Relaxed structures from a DFT study of Ti(C5Me5)(OMe)3 adsorbed on hydroxylated α-Al2O3(0001), with 15.3 bridging OH per nm²

They can include metastable forms and reference structures, such as a clean host or a free molecule. Learned potentials proposed many of the starting structures, and made any amorphous part.

The free adsorbate (C13H24O3Ti), relaxed in r2SCAN+rVV10:
41
C13H24O3Ti
Ti -0.555 -0.447 0.329
C 1.383 2.08 1.623
C 1.144 1.26 0.404
C 0.228 1.595 -0.633
C -0.634 2.814 -0.629
C 0.306 0.587 -1.628
C -0.418 0.53 -2.932
C 1.251 -0.385 -1.194
C 1.628 -1.6 -1.975
C 1.775 0.038 0.061
C 2.814 -0.658 0.877
H 1.822 3.047 1.359
H 2.064 1.582 2.313
H 0.447 2.266 2.154
H -1.143 2.931 0.33
H -1.394 2.777 -1.409
H -0.037 3.716 -0.792
H -1.044 -0.362 -3.014
H 0.293 0.508 -3.763
H -1.058 1.4 -3.074
H 0.751 -2.151 -2.323
H 2.207 -1.327 -2.864
H 2.24 -2.285 -1.389
H 3.776 -0.142 0.805
H 2.968 -1.683 0.545
H 2.545 -0.691 1.935
C -3.195 0.287 -0.865
O -2.169 -0.596 -0.519
H -2.999 0.772 -1.828
H -3.319 1.072 -0.107
H -4.14 -0.261 -0.95
C 0.553 -3.255 1.171
O -0.22 -2.144 0.855
H 1.174 -3.562 0.322
H -0.098 -4.095 1.435
H 1.212 -3.051 2.023
C -2.067 -0.137 2.696
O -1.085 0.442 1.867
H -2.963 -0.416 2.129
H -2.356 0.584 3.469
H -1.687 -1.04 3.188

A slab (Al49C13H45O87Ti), relaxed in r2SCAN+rVV10 with the first 35 atoms held:
195
Lattice="12.5758 0 0 -6.2879 10.891 0 0 0 31" pbc="T T F"
Al 0.001 0 5
Al 8.085 1.556 5
Al 3.594 3.112 5
Al -0.897 4.668 5
Al 7.187 6.224 5
Al 2.696 7.78 5
Al -1.796 9.335 5
O 11.002 0.59 5.137
O 1.299 1.069 5.137
O 3.871 1.453 5.137
O 6.511 2.146 5.137
O 9.383 2.625 5.137
O -0.621 3.009 5.137
O 2.019 3.702 5.137
O 4.892 4.181 5.137
O 7.464 4.565 5.137
O -2.472 5.258 5.137
O 0.401 5.737 5.137
O 2.972 6.121 5.137
O 5.612 6.814 5.137
O -4.091 7.293 5.137
O -1.519 7.677 5.137
O 1.121 8.369 5.137
O 3.994 8.848 5.137
O 6.565 9.233 5.137
O -3.37 9.925 5.137
O -0.498 10.404 5.137
O 2.074 10.789 5.137
Al 5.391 1.038 6.002
Al 0.899 2.594 6.002
Al 8.984 4.149 6.002
Al 4.492 5.705 6.002
Al 0.001 7.261 6.002
Al -4.49 8.817 6.002
Al 3.594 10.373 6.002
Al 2.695 0.519 6.282
Al 10.78 2.075 6.281
Al 6.288 3.631 6.281
Al 1.797 5.186 6.281
Al -2.694 6.743 6.281
Al 5.391 8.299 6.281
Al 0.899 9.854 6.28
O 4.275 0.065 7.281
O 6.788 0.558 7.278
O 9.598 0.933 7.28
O -0.217 1.621 7.281
O 2.296 2.115 7.276
O 5.106 2.489 7.28
O 7.868 3.177 7.281
O 10.382 3.671 7.279
O 0.614 4.045 7.277
O 3.378 4.734 7.279
O 5.891 5.227 7.279
O 8.7 5.6 7.28
O -1.115 6.289 7.28
O 1.399 6.783 7.279
O 4.209 7.157 7.28
O 6.97 7.845 7.281
O -3.092 8.339 7.279
O -0.283 8.713 7.279
O 2.479 9.401 7.281
O 4.993 9.895 7.28
O -4.774 10.268 7.279
Al 8.084 1.553 8.15
Al 0.004 0 8.153
Al 3.592 3.109 8.15
Al -0.896 4.665 8.151
Al 7.188 6.223 8.152
Al 2.697 7.778 8.15
Al -1.796 9.335 8.151
Al 5.382 1.04 8.614
Al 0.897 2.592 8.613
Al 8.98 4.149 8.611
Al 4.489 5.704 8.61
Al -0.002 7.262 8.61
Al -4.492 8.82 8.614
Al 3.592 10.374 8.611
O 8.363 0.12 9.466
O 11.184 0.476 9.472
O 1.11 0.963 9.466
O 3.861 1.673 9.463
O 6.697 2.032 9.466
O 9.198 2.521 9.469
O -0.622 3.233 9.464
O 2.203 3.596 9.457
O 4.706 4.075 9.465
O 7.462 4.787 9.466
O -2.289 5.144 9.469
O 0.212 5.633 9.466
O 2.971 6.345 9.463
O 5.795 6.699 9.472
O 8.296 7.186 9.466
O -1.519 7.901 9.46
O 1.304 8.258 9.47
O 3.806 8.743 9.466
O 6.565 9.454 9.465
O -3.189 9.815 9.475
O -0.683 10.301 9.467
Al 2.688 0.519 10.419
Al 10.784 2.073 10.386
Al 6.288 3.627 10.386
Al 1.796 5.184 10.38
Al -2.694 6.741 10.379
Al 5.39 8.296 10.382
Al 0.9 9.853 10.386
Al 12.56 0.016 10.723
Al 8.064 1.576 10.719
Al 3.569 3.127 10.718
Al -0.92 4.689 10.724
Al 7.164 6.243 10.726
Al 2.672 7.799 10.721
Al -1.818 9.357 10.718
O 5.118 2.643 11.543
O 6.948 0.441 11.618
H 4.808 0.621 11.635
O 9.604 1.103 11.578
O -0.423 1.543 11.627
O 2.433 2.016 11.589
H 0.344 2.143 11.646
O 7.662 3.095 11.634
O -2.039 3.554 11.618
O 0.623 4.215 11.567
O 3.175 4.66 11.618
O 6.039 5.108 11.614
H 3.926 5.278 11.617
O 8.707 5.764 11.569
O -1.321 6.21 11.63
O 1.547 6.667 11.609
H -0.567 6.824 11.649
O 4.213 7.32 11.57
O 6.765 7.766 11.635
O -2.941 8.215 11.599
O -0.278 8.88 11.572
O 2.275 9.32 11.632
O 5.141 9.772 11.608
O -4.775 10.452 11.597
O -2.214 10.873 11.635
H 8.413 3.713 11.653
H 7.515 8.386 11.658
H 3.03 9.932 11.652
H 7.375 0.139 12.423
H -1.618 3.263 12.43
H 6.435 4.802 12.433
H 1.945 6.376 12.432
H -2.535 7.906 12.412
H 5.566 9.468 12.414
H 9.743 1.415 12.472
H 2.704 1.869 12.503
H 5.284 2.812 12.469
H 0.802 4.454 12.476
H 8.879 6.027 12.472
H 4.375 7.602 12.47
H -0.116 9.153 12.475
H -4.643 10.784 12.494
H -2.494 9.593 13.706
H 12.044 0.331 13.777
H 4.122 4.298 13.753
H 5.481 0.396 13.863
O 1.411 0.515 14.379
O 3.49 2.47 14.408
H 6.487 9.736 14.446
C -6.148 10.828 14.546
H 5.373 3.313 14.567
C 4.311 3.597 14.572
H -3.608 8.604 14.639
C -2.634 9.095 14.669
H -1.868 8.315 14.764
C 5.859 0.363 14.888
H 0.274 10.414 14.955
H 6.43 1.275 15.061
H 0.255 2.869 15.067
H 12.305 0.168 15.536
Ti 2.672 1.247 15.492
H 1.407 4.14 15.517
H 4.107 4.098 15.527
C -2.539 10.078 15.787
C 4.752 0.197 15.877
C 0.809 3.307 15.908
H -4.884 8.746 16.387
O 1.63 2.353 16.55
H 0.089 3.707 16.63
H 6.004 2.488 16.845
C -3.411 10.222 16.901
C 4.491 0.969 17.039
C -4.586 9.363 17.234
H -5.452 9.954 17.537
C 5.271 2.127 17.566
C 3.334 0.434 17.67
H 4.619 2.963 17.831
H -4.349 8.689 18.063
H 5.813 1.847 18.475
H 2.334 1.959 18.787
C 2.734 0.952 18.93
H 1.918 0.317 19.272
H 3.482 0.994 19.727

A slab (Al49C13H45O87Ti), relaxed in r2SCAN+rVV10 with the first 35 atoms held:
195
Lattice="12.5758 0 0 -6.2879 10.891 0 0 0 31" pbc="T T F"
Al 0.001 0 5
Al 8.085 1.556 5
Al 3.594 3.112 5
Al -0.897 4.668 5
Al 7.187 6.224 5
Al 2.696 7.78 5
Al -1.796 9.335 5
O 11.002 0.59 5.137
O 1.299 1.069 5.137
O 3.871 1.453 5.137
O 6.511 2.146 5.137
O 9.383 2.625 5.137
O -0.621 3.009 5.137
O 2.019 3.702 5.137
O 4.892 4.181 5.137
O 7.464 4.565 5.137
O -2.472 5.258 5.137
O 0.401 5.737 5.137
O 2.972 6.121 5.137
O 5.612 6.814 5.137
O -4.091 7.293 5.137
O -1.519 7.677 5.137
O 1.121 8.369 5.137
O 3.994 8.848 5.137
O 6.565 9.233 5.137
O -3.37 9.925 5.137
O -0.498 10.404 5.137
O 2.074 10.789 5.137
Al 5.391 1.038 6.002
Al 0.899 2.594 6.002
Al 8.984 4.149 6.002
Al 4.492 5.705 6.002
Al 0.001 7.261 6.002
Al -4.49 8.817 6.002
Al 3.594 10.373 6.002
Al 2.696 0.519 6.281
Al 10.78 2.075 6.281
Al 6.289 3.631 6.281
Al 1.797 5.187 6.281
Al -2.694 6.742 6.281
Al 5.39 8.298 6.281
Al 0.899 9.854 6.28
O 4.275 0.066 7.282
O 6.789 0.559 7.277
O 9.598 0.933 7.278
O -0.216 1.622 7.281
O 2.298 2.115 7.279
O 5.106 2.488 7.279
O 7.868 3.177 7.28
O 10.382 3.671 7.278
O 0.615 4.045 7.279
O 3.376 4.733 7.281
O 5.89 5.226 7.277
O 8.699 5.6 7.28
O -1.115 6.288 7.282
O 1.398 6.782 7.278
O 4.207 7.156 7.278
O 6.971 7.845 7.28
O -3.092 8.339 7.279
O -0.284 8.712 7.279
O 2.479 9.401 7.279
O 4.993 9.895 7.278
O -4.774 10.268 7.279
Al 8.085 1.555 8.149
Al 2.696 7.778 8.149
Al 3.596 3.111 8.152
Al -0.897 4.666 8.151
Al 7.186 6.222 8.151
Al -1.795 9.334 8.152
Al -6.285 10.89 8.15
Al 5.388 1.039 8.612
Al 0.897 2.594 8.612
Al 8.978 4.15 8.612
Al 4.489 5.705 8.612
Al -0.004 7.261 8.612
Al -4.493 8.816 8.612
Al 3.592 10.374 8.61
O 8.362 0.121 9.46
O 11.187 0.478 9.467
O 1.113 0.965 9.467
O 3.87 1.676 9.466
O 6.693 2.033 9.468
O 9.199 2.52 9.464
O -0.621 3.233 9.465
O 2.202 3.589 9.47
O 4.704 4.075 9.464
O 7.459 4.788 9.463
O -2.29 5.144 9.472
O 0.213 5.632 9.467
O 2.969 6.345 9.462
O 5.796 6.704 9.462
O 8.299 7.187 9.467
O -1.522 7.899 9.466
O 1.304 8.258 9.465
O 3.806 8.744 9.464
O 6.564 9.457 9.463
O -3.187 9.813 9.471
O -0.686 10.298 9.465
Al 2.696 0.518 10.388
Al 10.782 2.073 10.384
Al 6.286 3.628 10.398
Al 1.799 5.186 10.387
Al -2.695 6.741 10.39
Al 5.389 8.297 10.382
Al 0.899 9.852 10.382
Al 12.554 0.019 10.722
Al 8.065 1.576 10.717
Al 3.575 3.13 10.723
Al -0.92 4.689 10.723
Al 7.162 6.238 10.721
Al 2.673 7.801 10.72
Al -1.819 9.356 10.725
O 6.939 0.44 11.6
O 9.605 1.099 11.567
O -0.42 1.54 11.629
O 2.447 1.999 11.612
O 5.11 2.663 11.583
O 7.666 3.098 11.616
O -2.034 3.55 11.62
H 8.402 3.732 11.627
O 0.622 4.215 11.574
O 3.172 4.657 11.626
O 6.028 5.117 11.594
H 3.933 5.265 11.639
O 8.703 5.764 11.569
O -1.322 6.209 11.632
O 1.542 6.671 11.603
H -0.57 6.826 11.648
O 4.215 7.325 11.561
O 6.767 7.77 11.618
O -2.945 8.223 11.614
H 7.521 8.385 11.629
O -0.277 8.878 11.568
O 2.271 9.32 11.627
O 5.138 9.78 11.607
H 3.025 9.934 11.649
O -4.769 10.434 11.571
O -2.218 10.878 11.634
H 4.822 0.605 11.654
H 0.336 2.151 11.651
H 7.328 0.142 12.425
H 2.853 1.711 12.433
H -1.6 3.246 12.422
H 1.916 6.406 12.445
H -2.552 7.932 12.44
H 5.523 9.496 12.439
H 9.783 1.352 12.473
H 5.272 2.971 12.478
H 0.774 4.493 12.477
H 6.326 4.889 12.48
H 8.86 6.001 12.482
H 4.376 7.559 12.475
H -0.104 9.131 12.474
H -4.605 10.702 12.475
H 7.51 1.8 13.841
H 9.073 3.856 13.775
H 3.134 3.484 13.876
H 7.002 7.484 13.895
H 3.358 6.025 13.961
H 5.918 1.251 14.352
C 6.758 1.891 14.628
H 3.877 2.063 14.64
C 3.733 3.141 14.728
C 6.351 3.324 14.729
C 8.76 4.244 14.75
C 5.037 3.87 14.756
C 7.276 4.407 14.785
C 5.155 5.288 14.81
C 6.534 5.623 14.834
C 3.999 6.224 14.825
H 4.323 7.266 14.786
H 9.278 5.191 14.908
C 7.089 7.01 14.879
H 8.142 7.011 15.162
H 9.113 3.544 15.513
H 7.182 1.518 15.564
H 3.15 3.327 15.635
H 6.558 7.633 15.603
H 3.404 6.095 15.733
H 5.069 1.125 16.715
Ti 6.101 4.391 16.838
H -3.255 5.863 17.204
O 4.554 5.146 17.525
C 5.071 1.705 17.646
O 6.015 2.734 17.604
O 7.451 5.185 17.735
H 4.059 2.102 17.799
H 8.195 7.104 17.795
C 8.515 6.063 17.919
H 5.304 1.025 18.471
C 4.379 5.219 18.923
H 8.92 5.945 18.929
H 3.359 5.551 19.14
H 4.539 4.245 19.402
H 5.081 5.932 19.371

A slab (Al49C13H45O87Ti), relaxed in r2SCAN+rVV10 with the first 35 atoms held:
195
Lattice="12.5758 0 0 -6.2879 10.891 0 0 0 31" pbc="T T F"
Al 0.001 0 5
Al 8.085 1.556 5
Al 3.594 3.112 5
Al -0.897 4.668 5
Al 7.187 6.224 5
Al 2.696 7.78 5
Al -1.796 9.335 5
O 11.002 0.59 5.137
O 1.299 1.069 5.137
O 3.871 1.453 5.137
O 6.511 2.146 5.137
O 9.383 2.625 5.137
O -0.621 3.009 5.137
O 2.019 3.702 5.137
O 4.892 4.181 5.137
O 7.464 4.565 5.137
O -2.472 5.258 5.137
O 0.401 5.737 5.137
O 2.972 6.121 5.137
O 5.612 6.814 5.137
O -4.091 7.293 5.137
O -1.519 7.677 5.137
O 1.121 8.369 5.137
O 3.994 8.848 5.137
O 6.565 9.233 5.137
O -3.37 9.925 5.137
O -0.498 10.404 5.137
O 2.074 10.789 5.137
Al 5.391 1.038 6.002
Al 0.899 2.594 6.002
Al 8.984 4.149 6.002
Al 4.492 5.705 6.002
Al 0.001 7.261 6.002
Al -4.49 8.817 6.002
Al 3.594 10.373 6.002
Al 2.696 0.519 6.281
Al 10.78 2.075 6.28
Al 6.288 3.631 6.282
Al 1.798 5.186 6.281
Al -2.695 6.743 6.281
Al 5.391 8.298 6.282
Al 0.899 9.854 6.28
O 4.274 0.064 7.279
O 6.789 0.559 7.277
O 9.598 0.933 7.278
O -0.218 1.622 7.28
O 2.296 2.116 7.276
O 5.106 2.489 7.279
O 7.868 3.178 7.281
O 10.382 3.671 7.279
O 0.614 4.046 7.277
O 3.378 4.733 7.281
O 5.891 5.226 7.281
O 8.699 5.601 7.281
O -1.115 6.289 7.28
O 1.4 6.782 7.277
O 4.21 7.156 7.28
O 6.97 7.844 7.283
O -3.093 8.338 7.279
O -0.283 8.712 7.279
O 2.48 9.4 7.28
O 4.994 9.895 7.279
O -4.774 10.267 7.279
Al 8.084 1.555 8.148
Al -0.896 4.667 8.147
Al 2.698 7.776 8.149
Al 0.004 0.001 8.15
Al 3.593 3.109 8.155
Al 7.186 6.222 8.155
Al -1.796 9.335 8.15
Al 5.383 1.042 8.614
Al 0.899 2.592 8.611
Al 8.976 4.15 8.612
Al 4.491 5.701 8.615
Al -0.001 7.264 8.608
Al -4.493 8.819 8.614
Al 3.593 10.373 8.608
O 8.363 0.121 9.46
O 11.184 0.476 9.468
O 1.108 0.959 9.459
O 3.861 1.672 9.456
O 6.696 2.034 9.469
O 9.199 2.52 9.464
O -0.619 3.235 9.466
O 2.2 3.597 9.461
O 4.703 4.071 9.472
O 7.46 4.788 9.47
O -2.29 5.145 9.468
O 0.214 5.637 9.465
O 2.973 6.345 9.465
O 5.796 6.701 9.472
O 8.298 7.189 9.47
O -1.523 7.899 9.459
O 1.311 8.257 9.461
O 3.809 8.745 9.468
O 6.565 9.454 9.469
O -3.189 9.811 9.478
O -0.685 10.299 9.462
Al 2.695 0.521 10.402
Al 10.781 2.073 10.381
Al 6.281 3.626 10.406
Al 1.801 5.184 10.381
Al -2.695 6.742 10.381
Al 5.392 8.296 10.388
Al 0.901 9.854 10.372
Al 12.555 0.018 10.719
Al 8.064 1.575 10.715
Al 3.566 3.123 10.731
Al -0.923 4.688 10.715
Al 7.164 6.24 10.729
Al 2.675 7.802 10.719
Al -1.813 9.356 10.721
O -0.259 8.862 11.534
O 6.936 0.443 11.602
O 9.604 1.099 11.569
O -0.42 1.546 11.619
O 2.425 2.001 11.567
H 0.345 2.148 11.612
O 5.109 2.657 11.561
O 7.672 3.1 11.623
O -2.042 3.554 11.612
H 8.421 3.72 11.641
O 0.613 4.234 11.589
O 3.166 4.652 11.63
O 6.03 5.116 11.607
H 3.934 5.248 11.65
O 8.709 5.768 11.571
O -1.317 6.212 11.628
O 1.56 6.668 11.624
H -0.563 6.827 11.629
O 4.214 7.329 11.573
O 6.766 7.765 11.637
O -2.926 8.218 11.625
O 2.271 9.323 11.63
O 5.146 9.778 11.619
O -4.776 10.447 11.592
O -2.218 10.865 11.638
H 4.807 0.607 11.668
H 7.517 8.383 11.662
H 3.024 9.938 11.653
H 7.326 0.138 12.425
H -1.62 3.261 12.423
H 2.011 6.364 12.416
H -2.49 7.895 12.418
H -0.026 9.036 12.444
H 5.574 9.483 12.427
H 9.769 1.376 12.47
H 2.642 1.82 12.495
H 5.22 2.684 12.514
H 0.733 4.629 12.453
H 6.357 4.82 12.459
H 8.868 6.04 12.474
H 4.376 7.608 12.473
H -4.618 10.801 12.47
H 7.158 2.344 13.666
H 0.848 2.784 13.682
H -1.321 9.784 13.731
H -3.663 9.471 13.825
O 2.461 1.683 14.287
H 0.44 1.3 14.546
O 5.353 1.837 14.5
C 1.146 2.138 14.512
H 7.166 0.854 14.637
C 6.756 1.869 14.566
H -1.176 8.318 14.71
C -1.009 9.401 14.707
C -4.104 9.474 14.824
H 0.065 9.563 14.813
H -5.073 9.974 14.759
H 3.325 4.168 14.855
H -4.299 8.431 15.095
H 7.089 2.428 15.449
Ti 3.861 1.43 15.466
H 1.082 2.695 15.454
H 4.752 4.531 15.842
C -3.209 10.127 15.825
C -1.785 10.073 15.791
C 3.71 4.192 15.883
O 3.624 2.931 16.52
H 3.13 4.922 16.456
H 0.822 10.497 16.615
H 0.572 0.064 16.676
C -1.288 10.776 16.923
C -3.588 10.877 16.968
C 6.425 0.029 17.348
C 1.318 0.3 17.433
H 6.71 1.072 17.504
C 3.885 0.386 17.643
H 1.214 1.356 17.695
H 0.305 10.397 18.294
H -5.217 10.612 18.329
H 3.409 2.133 18.778
C 3.922 1.176 18.904
H 4.945 1.387 19.213
H 3.431 0.633 19.717

A slab (Al49C13H45O87Ti), relaxed in r2SCAN+rVV10 with the first 35 atoms held:
195
Lattice="12.5758 0 0 -6.2879 10.891 0 0 0 31" pbc="T T F"
Al 0.001 0 5
Al 8.085 1.556 5
Al 3.594 3.112 5
Al -0.897 4.668 5
Al 7.187 6.224 5
Al 2.696 7.78 5
Al -1.796 9.335 5
O 11.002 0.59 5.137
O 1.299 1.069 5.137
O 3.871 1.453 5.137
O 6.511 2.146 5.137
O 9.383 2.625 5.137
O -0.621 3.009 5.137
O 2.019 3.702 5.137
O 4.892 4.181 5.137
O 7.464 4.565 5.137
O -2.472 5.258 5.137
O 0.401 5.737 5.137
O 2.972 6.121 5.137
O 5.612 6.814 5.137
O -4.091 7.293 5.137
O -1.519 7.677 5.137
O 1.121 8.369 5.137
O 3.994 8.848 5.137
O 6.565 9.233 5.137
O -3.37 9.925 5.137
O -0.498 10.404 5.137
O 2.074 10.789 5.137
Al 5.391 1.038 6.002
Al 0.899 2.594 6.002
Al 8.984 4.149 6.002
Al 4.492 5.705 6.002
Al 0.001 7.261 6.002
Al -4.49 8.817 6.002
Al 3.594 10.373 6.002
Al 2.696 0.52 6.28
Al 10.779 2.075 6.281
Al 6.289 3.631 6.281
Al 1.798 5.187 6.281
Al -2.694 6.742 6.281
Al 5.39 8.298 6.281
Al 0.898 9.855 6.28
O 4.274 0.064 7.276
O 6.789 0.558 7.275
O 9.597 0.933 7.28
O -0.217 1.622 7.282
O 2.294 2.117 7.276
O 5.105 2.489 7.276
O 7.872 3.179 7.278
O 10.383 3.671 7.279
O 0.615 4.045 7.281
O 3.376 4.732 7.282
O 5.891 5.226 7.28
O 8.701 5.601 7.281
O -1.114 6.288 7.282
O 1.399 6.782 7.28
O 4.208 7.156 7.279
O 6.971 7.844 7.282
O -3.092 8.338 7.279
O -0.283 8.71 7.277
O 2.478 9.4 7.281
O 4.992 9.895 7.278
O -4.775 10.268 7.28
Al 0.001 -0.001 8.149
Al -1.794 9.336 8.146
Al 8.083 1.556 8.151
Al 3.594 3.108 8.152
Al -0.897 4.666 8.152
Al 7.188 6.22 8.154
Al 2.697 7.778 8.151
Al 5.389 1.041 8.611
Al 0.896 2.595 8.611
Al 8.98 4.149 8.612
Al 4.49 5.704 8.613
Al 0 7.261 8.611
Al -4.494 8.815 8.61
Al 3.587 10.375 8.612
O 3.856 1.668 9.447
O 6.705 2.042 9.449
O 8.358 0.122 9.464
O 11.185 0.478 9.471
O 1.112 0.968 9.468
O 9.201 2.522 9.47
O -0.621 3.232 9.468
O 2.201 3.586 9.476
O 4.701 4.072 9.465
O 7.464 4.789 9.466
O -2.286 5.144 9.472
O 0.215 5.632 9.469
O 2.971 6.346 9.465
O 5.797 6.702 9.47
O 8.299 7.187 9.469
O -1.519 7.895 9.465
O 1.299 8.257 9.473
O 3.809 8.745 9.463
O 6.566 9.457 9.466
O -3.192 9.807 9.471
O -0.69 10.295 9.455
Al 2.698 0.516 10.379
Al 10.78 2.074 10.389
Al 6.29 3.63 10.392
Al 1.801 5.187 10.384
Al -2.694 6.736 10.384
Al 5.391 8.297 10.385
Al 0.892 9.857 10.397
Al 12.554 0.021 10.716
Al 8.062 1.575 10.721
Al 3.575 3.128 10.726
Al -0.916 4.688 10.725
Al 7.166 6.242 10.73
Al 2.671 7.807 10.721
Al -1.815 9.34 10.711
O 5.125 2.687 11.518
O 6.901 0.468 11.566
H 4.865 0.558 11.58
O 9.603 1.097 11.571
O -0.418 1.541 11.633
O 2.48 1.988 11.643
O 7.666 3.095 11.636
O -2.038 3.553 11.619
O 0.626 4.209 11.573
O 3.172 4.659 11.628
O 6.032 5.122 11.598
H 3.94 5.257 11.637
O 8.71 5.763 11.57
O -1.316 6.21 11.635
O 1.554 6.669 11.62
O 4.212 7.332 11.572
O 6.767 7.768 11.634
O -2.938 8.214 11.614
O -0.287 8.9 11.597
O 2.272 9.333 11.61
O 5.15 9.778 11.618
H 3.009 9.965 11.631
O -4.77 10.45 11.582
O -2.205 10.871 11.617
H 0.329 2.163 11.652
H 8.417 3.712 11.657
H -0.563 6.826 11.661
H 7.521 8.381 11.658
H 2.953 1.69 12.427
H 5.344 2.408 12.411
H -1.625 3.257 12.434
H 6.353 4.787 12.438
H 1.987 6.362 12.421
H -2.504 7.908 12.414
H 5.579 9.479 12.423
H 7.067 0.219 12.483
H 9.752 1.366 12.477
H 0.788 4.489 12.474
H 8.873 6.03 12.474
H 4.379 7.612 12.471
H -0.172 9.272 12.479
H -4.665 10.825 12.456
H -3.043 9.958 13.599
H 4.229 3.837 13.788
H 2.36 9.928 14.089
O 5.009 1.979 14.218
O 0.343 10.333 14.194
H 7.699 2.229 14.346
H 1.325 8.515 14.256
C 4.81 3.337 14.57
H -3.477 8.584 14.612
C 1.462 9.549 14.582
C -3.439 9.675 14.582
H -4.469 10.035 14.638
H 5.779 3.84 14.674
H 2.408 1.83 14.923
H -1.044 7.99 14.973
Ti 5.616 0.58 15.255
H 8.888 1.397 15.377
C 8.001 2.042 15.386
H 4.28 3.424 15.523
H 1.601 9.578 15.668
C -2.63 10.217 15.714
H 8.278 2.999 15.84
C 2.378 1.544 15.977
C -1.107 8.163 16.05
H 1.403 1.082 16.159
O 6.977 1.44 16.158
C 3.472 0.594 16.334
C -1.553 9.552 16.364
H -1.814 7.434 16.458
H -0.13 7.942 16.478
H 2.42 2.456 16.572
C 4.458 0.729 17.343
C -1.049 10.422 17.363
H 4.031 2.727 18.009
H 0.657 9.295 18.026
H 5.71 2.225 18.221
C 4.673 1.884 18.263
C 0.073 10.17 18.312
H 7.034 0.138 18.351
H 4.457 1.604 19.298
H -0.304 9.996 19.325

The free adsorbate (C13H24O3Ti), relaxed in r2SCAN+rVV10:
41
C13H24O3Ti
Ti -0.459 0.453 -0.449
C -0.338 0.042 2.963
C 0.238 -0.441 1.677
C 1.379 0.12 1.039
C 2.148 1.286 1.565
C 1.632 -0.628 -0.141
C 2.753 -0.457 -1.111
C 0.631 -1.636 -0.243
C 0.563 -2.645 -1.341
C -0.227 -1.522 0.887
C -1.402 -2.386 1.21
H 0.373 -0.098 3.782
H -1.251 -0.496 3.218
H -0.582 1.104 2.902
H 1.478 2.1 1.854
H 2.85 1.677 0.83
H 2.72 1.007 2.455
H 2.392 -0.241 -2.12
H 3.351 -1.371 -1.167
H 3.419 0.352 -0.816
H 0.598 -2.179 -2.329
H 1.409 -3.337 -1.284
H -0.347 -3.242 -1.286
H -1.166 -3.077 2.025
H -1.71 -2.984 0.354
H -2.264 -1.796 1.527
C 1.23 2.625 -1.639
O 0.339 1.55 -1.676
H 2.271 2.282 -1.627
H 1.066 3.249 -0.75
H 1.091 3.249 -2.528
C -2.796 -1.189 -1.735
O -1.85 -0.235 -1.376
H -2.318 -2.126 -2.043
H -3.392 -0.82 -2.577
H -3.475 -1.407 -0.903
C -2.102 2.676 0.149
O -1.208 1.722 0.677
H -1.663 3.214 -0.701
H -2.354 3.402 0.927
H -3.028 2.202 -0.198
